Relaxed structures from a DFT study of these cases:
- dichlorobis(cyclopentadienyl)hafnium adsorbed on a full inhibitor layer of acetylacetone (enol) (bound by Hacac → C5H7O2* + ½ H2; 2.7 per nm²) on bare W(110)
- the reaction HfCp2Cl2 → Hf(C5H5)2Cl* + Cl* (HfCp2Cl2 = dichlorobis(cyclopentadienyl)hafnium) at a full inhibitor layer of acetylacetone (enol) (bound by Hacac → C5H7O2* + ½ H2; 2.7 per nm²) on bare W(110)
- the reaction [C5H7O2]* + HfCp2Cl2 → Cl* + [C5H7O2]Hf(C5H5)2Cl* (HfCp2Cl2 = dichlorobis(cyclopentadienyl)hafnium) at a full inhibitor layer of acetylacetone (enol) (bound by Hacac → C5H7O2* + ½ H2; 2.7 per nm²) on bare W(110)
- the reaction HfCp2Cl2 → C10H9Cl2Hf* + H* (by C-H scission; HfCp2Cl2 = dichlorobis(cyclopentadienyl)hafnium) at a full inhibitor layer of acetylacetone (enol) (bound by Hacac → C5H7O2* + ½ H2; 2.7 per nm²) on bare W(110)
- dichlorobis(cyclopentadienyl)hafnium adsorbed on a full inhibitor layer of acetylacetone (enol) (bound by Hacac → C5H7O2* + ½ H2; 2.7 per nm²), less one molecule per cell, on bare W(110)

They can include metastable forms and reference structures, such as a clean host or a free molecule. Learned potentials proposed many of the starting structures, and made any amorphous part.

A slab (C30Cl2H38HfO8W84), relaxed in r2SCAN+rVV10 with the first 42 atoms held:
163
Lattice="12.9382 0 0 -5.9863 11.47 0 0 0 30" pbc="T T F"
W 3.862 0.273 6
W 11.586 0.819 6
W 6.373 1.365 6
W 1.159 1.912 6
W 8.883 2.458 6
W 3.669 3.004 6
W -1.545 3.55 6
W 6.179 4.096 6
W 0.965 4.643 6
W 8.69 5.189 6
W 3.476 5.735 6
W -1.738 6.281 6
W 5.986 6.827 6
W 0.772 7.374 6
W 8.497 7.92 6
W 3.283 8.466 6
W -1.931 9.012 6
W 5.793 9.558 6
W 0.579 10.104 6
W -4.635 10.651 6
W 3.09 11.197 6
W 0 0 8.235
W 7.724 0.546 8.235
W 2.51 1.092 8.235
W 10.235 1.639 8.235
W 5.021 2.185 8.235
W -0.193 2.731 8.235
W 7.531 3.277 8.235
W 2.317 3.823 8.235
W 10.042 4.37 8.235
W 4.828 4.916 8.235
W -0.386 5.462 8.235
W 7.338 6.008 8.235
W 2.124 6.554 8.235
W -3.09 7.101 8.235
W 4.635 7.647 8.235
W -0.579 8.193 8.235
W 7.145 8.739 8.235
W 1.931 9.285 8.235
W -3.283 9.832 8.235
W 4.441 10.378 8.235
W -0.772 10.924 8.235
W 11.603 0.826 10.443
W 8.675 5.183 10.442
W 5.784 9.556 10.45
W 3.105 11.174 10.437
W 3.844 0.278 10.469
W 6.37 1.342 10.497
W 1.15 1.899 10.494
W 8.867 2.466 10.453
W 3.644 3.008 10.472
W -1.539 3.539 10.495
W 6.162 4.071 10.457
W 0.942 4.647 10.472
W 3.468 5.715 10.495
W -1.737 6.28 10.487
W 5.977 6.834 10.46
W 0.752 7.382 10.45
W 8.519 7.923 10.478
W 3.263 8.444 10.453
W -1.911 9.008 10.478
W 0.572 10.091 10.52
W -4.631 10.629 10.507
W 4.432 10.274 12.539
W 7.865 0.518 12.634
W 2.503 1.042 12.627
W 10.214 1.57 12.596
W 7.532 3.251 12.646
W -0.409 5.451 12.622
W 7.345 5.928 12.553
W 4.989 2.134 12.726
W 2.257 3.78 12.734
W 9.967 4.348 12.697
W 4.905 4.935 12.656
W 2.114 6.517 12.653
W -3.12 7.068 12.664
W 4.659 7.599 12.688
W 7.046 8.711 12.699
W 1.903 9.271 12.659
W -3.203 9.833 12.683
W -0.808 10.879 12.735
W -0.136 2.778 12.755
W 6.923 11.421 12.797
W -0.638 8.157 12.861
H 1.121 7.876 13.701
O -3.949 8.434 14.046
O 12.03 1.441 14.149
O 4.225 3.689 14.145
O 7.674 1.905 14.239
O 1.46 10.757 14.208
O -0.749 4.193 14.301
O 4.72 6.319 14.34
O -3.559 11.179 14.307
C 5.52 0.825 14.563
C 6.332 2.074 14.585
C 2.5 5.299 14.599
C 3.353 6.519 14.604
C 10.709 1.508 14.677
C 10.195 2.847 14.711
C -2.127 4.159 14.707
C 7.732 8.537 14.711
C 0.145 10.929 14.749
C -4.907 11.187 14.746
C 2.963 3.905 14.761
C 7.3 9.922 14.794
C -0.998 7.942 15.036
H 4.662 0.878 15.231
H 9.23 2.863 15.199
H 1.617 5.411 15.217
H 7.711 6.519 15.382
H 6.397 9.995 15.393
H 4.586 10.953 15.378
H -2.601 9.459 15.51
H 6.541 3.964 15.612
H 3.738 8.396 15.567
C 10.326 0.498 15.71
H 1.009 1.651 15.68
H 0.384 6.367 15.704
H 9.243 0.53 15.838
C 6.267 2.927 15.828
H -2.355 6.042 15.757
C 3.186 7.471 15.757
C 7.488 7.52 15.772
C 0.925 0.602 15.949
C -2.489 4.978 15.911
H 2.138 7.736 15.897
C -1.98 8.651 15.86
C -0.324 7.138 15.952
H 3.098 2.23 16.093
C 2.83 3.286 16.111
H 9.395 4.798 16.133
H 6.436 7.535 16.059
C 0.198 10.522 16.187
H 5.284 2.919 16.283
H 0.503 9.482 16.289
H -0.038 0.45 16.43
H 6.986 2.519 16.549
H 1.802 3.38 16.46
H 1.711 0.352 16.672
H 10.798 0.68 16.683
H 3.565 7.018 16.681
H 8.12 7.693 16.651
H -0.752 10.675 16.691
H 0.957 11.149 16.67
H 3.468 3.81 16.833
H -1.901 4.655 16.781
C -1.952 8.241 17.155
C -0.842 7.301 17.313
H -1.054 6.339 17.822
H -2.568 8.635 17.954
Cl 2.31 9.247 18.541
Cl 1.787 5.546 18.714
Hf 0.677 7.603 18.923
H -2.314 7.17 19.83
H -1.435 9.703 19.947
C -1.402 7.503 20.302
C -0.94 8.84 20.367
C -0.442 6.678 20.928
H -0.485 5.603 21.015
C 0.297 8.843 21.049
H 0.917 9.706 21.233
C 0.617 7.505 21.382
H 1.516 7.17 21.876

A slab (C30Cl2H38HfO8W84), relaxed in r2SCAN+rVV10 with the first 42 atoms held:
163
Lattice="12.9382 0 0 -5.9863 11.47 0 0 0 30" pbc="T T F"
W 3.862 0.273 6
W 11.586 0.819 6
W 6.373 1.365 6
W 1.159 1.912 6
W 8.883 2.458 6
W 3.669 3.004 6
W -1.545 3.55 6
W 6.179 4.096 6
W 0.965 4.643 6
W 8.69 5.189 6
W 3.476 5.735 6
W -1.738 6.281 6
W 5.986 6.827 6
W 0.772 7.374 6
W 8.497 7.92 6
W 3.283 8.466 6
W -1.931 9.012 6
W 5.793 9.558 6
W 0.579 10.104 6
W -4.635 10.651 6
W 3.09 11.197 6
W 0 0 8.235
W 7.724 0.546 8.235
W 2.51 1.092 8.235
W 10.235 1.639 8.235
W 5.021 2.185 8.235
W -0.193 2.731 8.235
W 7.531 3.277 8.235
W 2.317 3.823 8.235
W 10.042 4.37 8.235
W 4.828 4.916 8.235
W -0.386 5.462 8.235
W 7.338 6.008 8.235
W 2.124 6.554 8.235
W -3.09 7.101 8.235
W 4.635 7.647 8.235
W -0.579 8.193 8.235
W 7.145 8.739 8.235
W 1.931 9.285 8.235
W -3.283 9.832 8.235
W 4.441 10.378 8.235
W -0.772 10.924 8.235
W 0.749 7.362 10.444
W -1.922 9.002 10.439
W 5.775 9.569 10.448
W 3.837 0.287 10.46
W 11.58 0.828 10.451
W 6.374 1.351 10.526
W 1.143 1.902 10.487
W 8.879 2.471 10.479
W 3.661 3.006 10.457
W -1.535 3.563 10.477
W 6.168 4.067 10.492
W 0.956 4.642 10.475
W 8.681 5.188 10.469
W 3.48 5.72 10.501
W -1.751 6.267 10.472
W 5.987 6.824 10.461
W 8.512 7.934 10.488
W 3.272 8.45 10.455
W 0.598 10.112 10.48
W -4.64 10.648 10.515
W 3.094 11.186 10.451
W 2.497 1.047 12.637
W 10.307 1.647 12.585
W 7.355 5.974 12.597
W 2.095 6.594 12.631
W -3.11 7.114 12.634
W -0.563 8.156 12.565
W 4.402 10.302 12.566
W -0.814 10.873 12.62
W 7.844 0.546 12.688
W -0.188 2.752 12.682
W 7.569 3.253 12.653
W 2.306 3.76 12.676
W 10.016 4.353 12.741
W 4.922 4.963 12.695
W -0.429 5.457 12.727
W 4.679 7.64 12.686
W 7.07 8.686 12.65
W 1.901 9.293 12.672
W -3.166 9.805 12.721
W 4.954 2.114 12.803
W 6.92 11.465 12.79
O 4.092 3.749 14.12
O 7.462 1.916 14.293
O -3.51 8.46 14.303
O 1.505 10.652 14.302
O -3.558 11.219 14.302
O -0.195 4.035 14.421
O 4.65 6.399 14.352
Cl 10.813 0.214 14.603
C 2.431 5.423 14.609
C 3.284 6.608 14.633
C 0.124 10.672 14.629
C 5.478 0.511 14.691
C 6.083 1.86 14.676
C 2.824 4.011 14.737
C -1.326 4.801 14.687
H 9.469 4.847 14.71
C 8.051 8.483 14.651
C 7.429 9.798 14.706
C -4.937 11.166 14.692
C 10.306 4.155 15.002
H 1.515 5.568 15.169
H 4.549 0.47 15.255
H 6.492 9.757 15.255
H -0.164 6.505 15.417
H 8.025 6.476 15.408
H 0.068 8.664 15.372
H 3.589 8.535 15.552
H 0.85 1.566 15.709
C -1.031 5.905 15.698
C 7.7 7.477 15.712
C -0.244 9.666 15.683
H 5.965 3.691 15.837
H -1.886 6.58 15.776
C 3.109 7.577 15.774
H -1.324 9.652 15.839
C 0.831 0.503 15.94
C 5.822 2.615 15.946
H 7.914 4.183 15.905
H 6.622 7.441 15.87
H 2.792 2.296 16.029
H 2.052 7.766 15.961
C 2.589 3.365 16.055
C 9.944 3.629 16.231
H 4.803 2.443 16.27
H 1.536 3.517 16.293
H -0.138 0.277 16.38
H 8.831 0.887 16.524
H 0.26 9.901 16.631
H 1.612 0.275 16.679
H 6.479 2.232 16.731
C 8.574 3.917 16.726
H -0.845 5.445 16.679
H 3.557 7.16 16.686
H 8.2 7.721 16.66
H 3.188 3.833 16.847
O 10.786 3.078 17.079
H 4.947 10.849 17.228
H 8.146 3.096 17.29
H 8.643 4.767 17.416
C 9.094 0.601 17.534
H 0.562 2.415 17.615
C 4.232 11.287 17.906
C 0.2 2.339 18.624
C 8.408 0.95 18.712
H 7.53 1.572 18.784
Hf 10.672 2.075 18.856
H 0.203 0.145 18.969
H -0.228 4.457 19.161
C -0.019 1.137 19.329
C 4.206 11.126 19.312
C -0.225 3.413 19.437
C 9.092 0.377 19.816
H 4.917 10.562 19.895
Cl 9.33 3.678 20.058
C -0.567 1.473 20.597
C -0.68 2.876 20.663
H 8.815 0.485 20.854
H 12.094 0.779 21.376
H -1.095 3.438 21.483

A slab (C30Cl2H38HfO8W84), relaxed in r2SCAN+rVV10 with the first 42 atoms held:
163
Lattice="12.9382 0 0 -5.9863 11.47 0 0 0 30" pbc="T T F"
W 3.862 0.273 6
W 11.586 0.819 6
W 6.373 1.365 6
W 1.159 1.912 6
W 8.883 2.458 6
W 3.669 3.004 6
W -1.545 3.55 6
W 6.179 4.096 6
W 0.965 4.643 6
W 8.69 5.189 6
W 3.476 5.735 6
W -1.738 6.281 6
W 5.986 6.827 6
W 0.772 7.374 6
W 8.497 7.92 6
W 3.283 8.466 6
W -1.931 9.012 6
W 5.793 9.558 6
W 0.579 10.104 6
W -4.635 10.651 6
W 3.09 11.197 6
W 0 0 8.235
W 7.724 0.546 8.235
W 2.51 1.092 8.235
W 10.235 1.639 8.235
W 5.021 2.185 8.235
W -0.193 2.731 8.235
W 7.531 3.277 8.235
W 2.317 3.823 8.235
W 10.042 4.37 8.235
W 4.828 4.916 8.235
W -0.386 5.462 8.235
W 7.338 6.008 8.235
W 2.124 6.554 8.235
W -3.09 7.101 8.235
W 4.635 7.647 8.235
W -0.579 8.193 8.235
W 7.145 8.739 8.235
W 1.931 9.285 8.235
W -3.283 9.832 8.235
W 4.441 10.378 8.235
W -0.772 10.924 8.235
W 0.758 7.369 10.429
W 3.278 8.45 10.449
W -1.924 9.003 10.437
W 3.098 11.178 10.447
W 3.839 0.287 10.463
W 11.595 0.833 10.457
W 6.375 1.347 10.518
W 1.144 1.907 10.5
W 8.874 2.467 10.473
W 3.652 3.011 10.472
W -1.543 3.551 10.483
W 6.165 4.061 10.489
W 0.933 4.632 10.478
W 8.679 5.184 10.469
W 3.476 5.718 10.502
W -1.757 6.254 10.47
W 5.987 6.824 10.463
W 8.516 7.928 10.484
W 5.781 9.567 10.452
W 0.602 10.113 10.469
W -4.636 10.65 10.524
W 10.286 1.598 12.549
W -0.563 8.168 12.534
W 2.509 1.06 12.638
W 7.56 3.244 12.637
W 7.362 5.971 12.594
W 2.124 6.585 12.621
W -3.117 7.1 12.65
W 4.412 10.291 12.571
W -0.806 10.871 12.62
W 7.834 0.535 12.695
W 2.245 3.815 12.712
W 4.934 4.943 12.685
W -0.464 5.477 12.651
W 4.683 7.632 12.696
W 7.075 8.681 12.655
W 1.904 9.281 12.657
W -3.157 9.801 12.717
W 4.969 2.096 12.817
W -0.156 2.783 12.844
W 10.001 4.355 12.763
W 6.905 11.467 12.815
O 4.144 3.725 14.127
O 7.416 1.893 14.279
O -3.486 8.449 14.303
O 1.499 10.621 14.295
O -3.587 11.203 14.277
O 4.717 6.383 14.355
H -0.008 6.224 14.464
Cl 10.859 0.235 14.6
H 9.69 3.311 14.558
C -1.244 4.305 14.599
C 2.493 5.395 14.591
C 3.349 6.595 14.604
C 0.124 10.626 14.64
C 5.48 0.45 14.745
C 6.052 1.805 14.722
C 2.885 3.984 14.741
C 8.074 8.457 14.653
C 7.435 9.754 14.725
C -4.952 11.129 14.722
O -0.437 3.161 14.771
C 10.3 4.133 15.051
C -0.658 5.577 15.159
H 1.622 5.556 15.206
H 4.54 0.396 15.289
H 8.077 6.427 15.311
H 0.052 8.576 15.276
H 6.502 9.699 15.279
H -1.441 6.253 15.484
H 3.641 8.501 15.568
C -0.248 9.568 15.641
C 7.739 7.405 15.669
H 7.815 4.029 15.785
H 6.662 7.351 15.836
C 3.156 7.541 15.764
H -1.328 9.562 15.802
H 0.901 1.475 15.862
H 5.872 3.632 15.89
H 2.095 7.733 15.934
C 0.867 0.402 16.019
H 2.854 2.249 15.987
C 5.833 2.549 16.009
C 2.633 3.314 16.044
H 0.011 5.338 15.989
H 1.573 3.421 16.279
C 9.817 4.473 16.287
H 4.862 2.291 16.416
H 12.848 0.162 16.48
H 8.246 7.606 16.624
H 0.262 9.743 16.598
H 1.663 0.108 16.717
H 6.586 2.232 16.737
C 8.41 4.224 16.671
H 3.589 7.108 16.677
H 3.228 3.764 16.85
H -0.733 2.666 16.9
O -2.374 5.023 17.228
H 8.006 5.078 17.216
H 8.347 3.365 17.343
H -1.013 7.442 17.369
C -0.826 2.67 17.979
H 1.162 5.981 17.985
H 10.004 2.026 18.286
C -0.741 7.09 18.351
C 10.945 2.343 18.71
H 1.173 3.367 18.661
C 0.385 6.293 18.668
C 0.167 3.06 18.904
Hf -1.59 4.8 19.038
C -1.493 7.276 19.524
H -2.437 7.793 19.6
C 11.224 2.509 20.085
C 0.348 6.03 20.063
C -0.387 2.965 20.212
Cl 9.287 4.981 20.272
H 1.079 5.466 20.62
C -0.817 6.621 20.588
H 10.527 2.36 20.894
H 0.124 3.179 21.138
H -1.155 6.569 21.612

A slab (C20H28O8W84), relaxed in r2SCAN+rVV10 with the first 42 atoms held:
140
Lattice="12.9382 0 0 -5.9863 11.47 0 0 0 25" pbc="T T F"
W 3.862 0.273 6
W 11.586 0.819 6
W 6.373 1.365 6
W 1.159 1.912 6
W 8.883 2.458 6
W 3.669 3.004 6
W -1.545 3.55 6
W 6.179 4.096 6
W 0.965 4.643 6
W 8.69 5.189 6
W 3.476 5.735 6
W -1.738 6.281 6
W 5.986 6.827 6
W 0.772 7.374 6
W 8.497 7.92 6
W 3.283 8.466 6
W -1.931 9.012 6
W 5.793 9.558 6
W 0.579 10.104 6
W -4.635 10.651 6
W 3.09 11.197 6
W 0 0 8.235
W 7.724 0.546 8.235
W 2.51 1.092 8.235
W 10.235 1.639 8.235
W 5.021 2.185 8.235
W -0.193 2.731 8.235
W 7.531 3.277 8.235
W 2.317 3.823 8.235
W 10.042 4.37 8.235
W 4.828 4.916 8.235
W -0.386 5.462 8.235
W 7.338 6.008 8.235
W 2.124 6.554 8.235
W -3.09 7.101 8.235
W 4.635 7.647 8.235
W -0.579 8.193 8.235
W 7.145 8.739 8.235
W 1.931 9.285 8.235
W -3.283 9.832 8.235
W 4.441 10.378 8.235
W -0.772 10.924 8.235
W 0.753 7.376 10.436
W 5.78 9.567 10.437
W 3.847 0.278 10.46
W 11.601 0.832 10.457
W 6.372 1.344 10.526
W 1.162 1.894 10.467
W 8.878 2.459 10.491
W 3.661 3.012 10.462
W -1.546 3.538 10.474
W 6.165 4.064 10.492
W 0.934 4.636 10.467
W 8.675 5.19 10.46
W 3.472 5.716 10.512
W -1.754 6.259 10.472
W 5.979 6.814 10.462
W 8.512 7.917 10.489
W 3.265 8.438 10.466
W -1.926 9.003 10.452
W 0.599 10.118 10.497
W -4.631 10.635 10.496
W 3.106 11.18 10.461
W 2.492 1.076 12.598
W 10.266 1.588 12.622
W 7.557 3.25 12.64
W -0.494 5.485 12.617
W 7.36 5.946 12.614
W -0.58 8.159 12.564
W 7.033 8.647 12.639
W 4.445 10.353 12.551
W 7.878 0.529 12.739
W 2.236 3.799 12.674
W 10.036 4.318 12.73
W 4.902 4.959 12.711
W 2.022 6.576 12.668
W -3.108 7.089 12.676
W 4.668 7.651 12.653
W 1.9 9.28 12.692
W -3.197 9.81 12.742
W -0.843 10.884 12.671
W 4.968 2.11 12.792
W -0.137 2.736 12.75
W 6.924 11.424 12.753
O 4.107 3.715 14.131
O -3.987 11.198 14.151
O 7.482 1.914 14.268
O 4.417 6.394 14.285
O -3.623 8.451 14.289
O 1.44 10.655 14.307
H 10.63 2.087 14.595
O -0.329 3.211 14.648
C 10.222 3.155 14.617
C -1.472 4.025 14.622
C 3.037 6.508 14.645
C 6.129 1.91 14.708
C 2.826 3.869 14.732
C 2.311 5.231 14.66
C 7.952 8.389 14.684
C 0.066 10.722 14.674
C 5.486 0.592 14.773
C 7.242 9.627 14.811
C -5.298 11.036 14.768
H 1.377 5.286 15.212
H 8.002 6.288 15.215
H 6.294 9.496 15.326
H 4.574 0.597 15.365
H -0.599 5.868 15.367
H -0.053 8.703 15.385
C -1.363 5.134 15.649
C 7.647 7.249 15.612
H 3.255 8.412 15.613
H 6.257 3.823 15.693
H -2.307 5.665 15.749
C -0.308 9.713 15.724
H 0.514 1.423 15.837
H 2.827 2.005 15.79
C 9.371 3.209 15.848
H 6.572 7.175 15.784
C 2.873 7.411 15.835
C 5.997 2.788 15.921
H -1.381 9.74 15.915
C 0.493 0.355 16.025
C 2.569 3.054 15.95
H 9.101 1.08 16.08
H 1.819 7.5 16.1
H 1.507 3.116 16.18
O 8.821 4.223 16.232
H 4.989 2.755 16.319
H 12.444 0.111 16.422
H -1.081 4.701 16.619
H 8.154 7.389 16.576
C 9.384 1.948 16.681
H 6.68 2.432 16.697
H 3.417 7.008 16.699
H 0.231 9.911 16.66
H 1.239 0.089 16.785
H 3.126 3.438 16.812
H 10.409 1.779 17.03
H 8.725 2.053 17.54

A slab (C25Cl2H31HfO6W84), relaxed in r2SCAN+rVV10 with the first 42 atoms held:
149
Lattice="12.9382 0 0 -5.9863 11.47 0 0 0 27.5" pbc="T T F"
W 3.862 0.273 6
W 11.586 0.819 6
W 6.373 1.365 6
W 1.159 1.912 6
W 8.883 2.458 6
W 3.669 3.004 6
W -1.545 3.55 6
W 6.179 4.096 6
W 0.965 4.643 6
W 8.69 5.189 6
W 3.476 5.735 6
W -1.738 6.281 6
W 5.986 6.827 6
W 0.772 7.374 6
W 8.497 7.92 6
W 3.283 8.466 6
W -1.931 9.012 6
W 5.793 9.558 6
W 0.579 10.104 6
W -4.635 10.651 6
W 3.09 11.197 6
W 0 0 8.235
W 7.724 0.546 8.235
W 2.51 1.092 8.235
W 10.235 1.639 8.235
W 5.021 2.185 8.235
W -0.193 2.731 8.235
W 7.531 3.277 8.235
W 2.317 3.823 8.235
W 10.042 4.37 8.235
W 4.828 4.916 8.235
W -0.386 5.462 8.235
W 7.338 6.008 8.235
W 2.124 6.554 8.235
W -3.09 7.101 8.235
W 4.635 7.647 8.235
W -0.579 8.193 8.235
W 7.145 8.739 8.235
W 1.931 9.285 8.235
W -3.283 9.832 8.235
W 4.441 10.378 8.235
W -0.772 10.924 8.235
W 8.667 5.198 10.44
W 0.756 7.376 10.435
W -1.924 8.994 10.446
W 3.842 0.28 10.456
W 11.598 0.831 10.458
W 6.375 1.347 10.498
W 1.151 1.893 10.506
W 8.867 2.462 10.463
W 3.654 3.005 10.463
W -1.537 3.537 10.501
W 6.168 4.064 10.47
W 0.963 4.643 10.481
W 3.487 5.737 10.48
W -1.762 6.262 10.468
W 5.983 6.813 10.469
W 8.502 7.934 10.502
W 3.281 8.446 10.472
W 5.779 9.553 10.464
W 0.607 10.114 10.48
W -4.641 10.635 10.527
W 3.103 11.197 10.456
W 4.445 10.336 12.545
W 2.579 1.118 12.638
W 7.544 3.292 12.616
W -0.378 5.47 12.64
W 7.331 5.991 12.579
W 2.045 6.6 12.624
W -0.595 8.141 12.559
W -0.796 10.854 12.619
W 7.853 0.532 12.735
W 10.203 1.627 12.667
W 5.01 2.111 12.748
W -0.105 2.812 12.738
W 2.391 3.795 12.663
W 9.972 4.374 12.67
W 4.798 4.925 12.671
W -3.129 7.103 12.686
W 7.048 8.725 12.725
W 1.907 9.281 12.661
W -3.159 9.814 12.704
W 4.653 7.621 12.806
W 6.922 11.411 12.83
O 12.017 1.518 14.146
O 7.277 1.938 14.202
O -3.508 11.223 14.241
O -0.595 4.23 14.333
O -3.519 8.502 14.307
O 1.468 10.661 14.321
C 5.408 0.486 14.73
C 10.722 1.652 14.738
C 5.93 1.863 14.722
C 10.242 3.02 14.731
C -1.985 4.3 14.679
C 3.419 5.051 14.663
C 4.672 5.96 14.665
C 2.771 7.424 14.675
C 8.051 8.553 14.695
C 0.085 10.666 14.657
C -4.851 11.221 14.714
C 2.256 6.017 14.788
C 7.457 9.892 14.789
C 4.246 7.381 14.934
H 1.248 5.742 15.054
H 2.217 8.245 15.121
H 4.451 0.412 15.241
H 9.284 3.093 15.241
H 5.546 5.622 15.207
H 3.435 4.164 15.309
H -0.008 8.608 15.302
H 6.572 9.886 15.419
H 7.946 6.547 15.458
H 4.666 11.138 15.527
H -1.818 6.229 15.608
H 1.308 1.657 15.68
H 4.724 8.018 15.669
C -0.281 9.61 15.665
C 10.379 0.686 15.823
H 6.171 3.672 15.844
C -2.194 5.228 15.844
C 7.756 7.573 15.792
H -1.357 9.611 15.842
C 1.05 0.625 15.936
H 9.299 0.694 15.977
C 5.826 2.648 15.994
H 9.682 5.311 16.075
H 6.722 7.637 16.122
H 4.791 2.681 16.335
H 0.876 4.06 16.289
H 0.054 0.615 16.372
H 0.248 9.779 16.612
H 1.759 0.259 16.688
H -1.679 4.849 16.735
H 8.399 7.771 16.66
H 10.869 0.927 16.774
H 6.428 2.193 16.791
Hf 3.173 6.176 16.925
C 1.327 4.484 17.177
H 0.108 6.32 17.526
H 2.992 3.074 17.62
Cl 2.934 8.433 17.728
C 0.915 5.669 17.832
Cl 5.386 5.771 17.776
C 2.444 3.969 17.872
C 2.694 4.813 18.985
C 1.751 5.855 18.962
H 3.493 4.696 19.697
H 1.702 6.68 19.653

A slab (C25Cl2H31HfO6W84), relaxed in r2SCAN+rVV10 with the first 42 atoms held:
149
Lattice="12.9382 0 0 -5.9863 11.47 0 0 0 27.5" pbc="T T F"
W 3.862 0.273 6
W 11.586 0.819 6
W 6.373 1.365 6
W 1.159 1.912 6
W 8.883 2.458 6
W 3.669 3.004 6
W -1.545 3.55 6
W 6.179 4.096 6
W 0.965 4.643 6
W 8.69 5.189 6
W 3.476 5.735 6
W -1.738 6.281 6
W 5.986 6.827 6
W 0.772 7.374 6
W 8.497 7.92 6
W 3.283 8.466 6
W -1.931 9.012 6
W 5.793 9.558 6
W 0.579 10.104 6
W -4.635 10.651 6
W 3.09 11.197 6
W 0 0 8.235
W 7.724 0.546 8.235
W 2.51 1.092 8.235
W 10.235 1.639 8.235
W 5.021 2.185 8.235
W -0.193 2.731 8.235
W 7.531 3.277 8.235
W 2.317 3.823 8.235
W 10.042 4.37 8.235
W 4.828 4.916 8.235
W -0.386 5.462 8.235
W 7.338 6.008 8.235
W 2.124 6.554 8.235
W -3.09 7.101 8.235
W 4.635 7.647 8.235
W -0.579 8.193 8.235
W 7.145 8.739 8.235
W 1.931 9.285 8.235
W -3.283 9.832 8.235
W 4.441 10.378 8.235
W -0.772 10.924 8.235
W 8.663 5.204 10.443
W 3.104 11.2 10.443
W 3.845 0.281 10.454
W 11.594 0.829 10.452
W 6.371 1.354 10.507
W 1.147 1.882 10.488
W 8.86 2.466 10.46
W 3.672 3.007 10.467
W -1.54 3.538 10.501
W 6.157 4.074 10.49
W 0.964 4.647 10.476
W 3.483 5.738 10.471
W -1.756 6.265 10.471
W 5.98 6.816 10.476
W 0.767 7.366 10.457
W 8.505 7.934 10.505
W 3.269 8.442 10.461
W -1.92 8.991 10.451
W 5.781 9.557 10.455
W 0.606 10.11 10.478
W -4.641 10.63 10.527
W 4.44 10.331 12.536
W 2.572 1.101 12.629
W 7.543 3.3 12.619
W 2.315 3.774 12.577
W -0.381 5.464 12.645
W 7.324 5.988 12.581
W -0.57 8.14 12.58
W 1.911 9.283 12.628
W -0.81 10.853 12.622
W 7.855 0.523 12.72
W 10.2 1.62 12.664
W -0.144 2.799 12.716
W 9.964 4.376 12.668
W 2.085 6.545 12.735
W -3.122 7.103 12.684
W 4.63 7.644 12.709
W 7.049 8.733 12.738
W -3.163 9.822 12.702
W 5.01 2.114 12.804
W 4.823 4.911 12.774
W 6.922 11.418 12.816
O 11.983 1.514 14.137
O 7.212 1.909 14.145
O -0.578 4.216 14.34
O -3.55 8.511 14.283
O 1.488 10.637 14.294
O -3.501 11.234 14.259
C 2.885 4.997 14.507
C 0.11 10.605 14.645
C 5.4 0.411 14.718
C 10.69 1.664 14.735
C 10.233 3.046 14.727
C -1.965 4.309 14.678
C 3.351 7.313 14.725
C 8.028 8.578 14.713
C -4.849 11.249 14.703
C 5.91 1.8 14.78
H 2.346 4.062 14.764
C 4.651 6.552 14.783
C 7.444 9.929 14.77
C 4.342 5.091 14.891
C 2.246 6.32 14.885
H 4.451 0.309 15.24
H 9.282 3.138 15.246
H 3.252 8.285 15.187
H 1.273 6.493 15.328
H 5.52 6.95 15.281
H 0.12 8.551 15.29
H 6.559 9.933 15.401
H 4.888 4.377 15.494
H 1.188 1.706 15.642
H -1.769 6.246 15.586
H 7.855 6.619 15.612
H 4.635 11.165 15.558
C -0.211 9.535 15.651
C 10.352 0.718 15.839
C -2.167 5.256 15.831
H -1.287 9.487 15.826
C 1.016 0.662 15.913
C 7.8 7.676 15.89
H 9.273 0.731 15.999
C 6.01 2.421 16.144
H 6.43 3.428 16.091
H 9.709 5.363 16.052
H 0.684 4.217 16.307
H 0.032 0.588 16.369
H 6.835 7.86 16.36
H 5.037 2.467 16.633
H 8.57 7.869 16.647
H 0.307 9.726 16.599
H 1.763 0.358 16.657
H 2.895 2.732 16.651
H -1.666 4.881 16.733
H 10.847 0.975 16.783
H 6.671 1.819 16.78
Hf 3.329 5.839 16.922
C 1.378 4.293 17.134
C 2.554 3.513 17.313
Cl 2.78 8.018 17.772
Cl 5.557 5.847 17.854
C 1.292 5.194 18.216
H 0.536 5.952 18.351
C 3.173 3.924 18.515
H 4.098 3.542 18.916
C 2.406 4.975 19.064
H 2.647 5.539 19.951
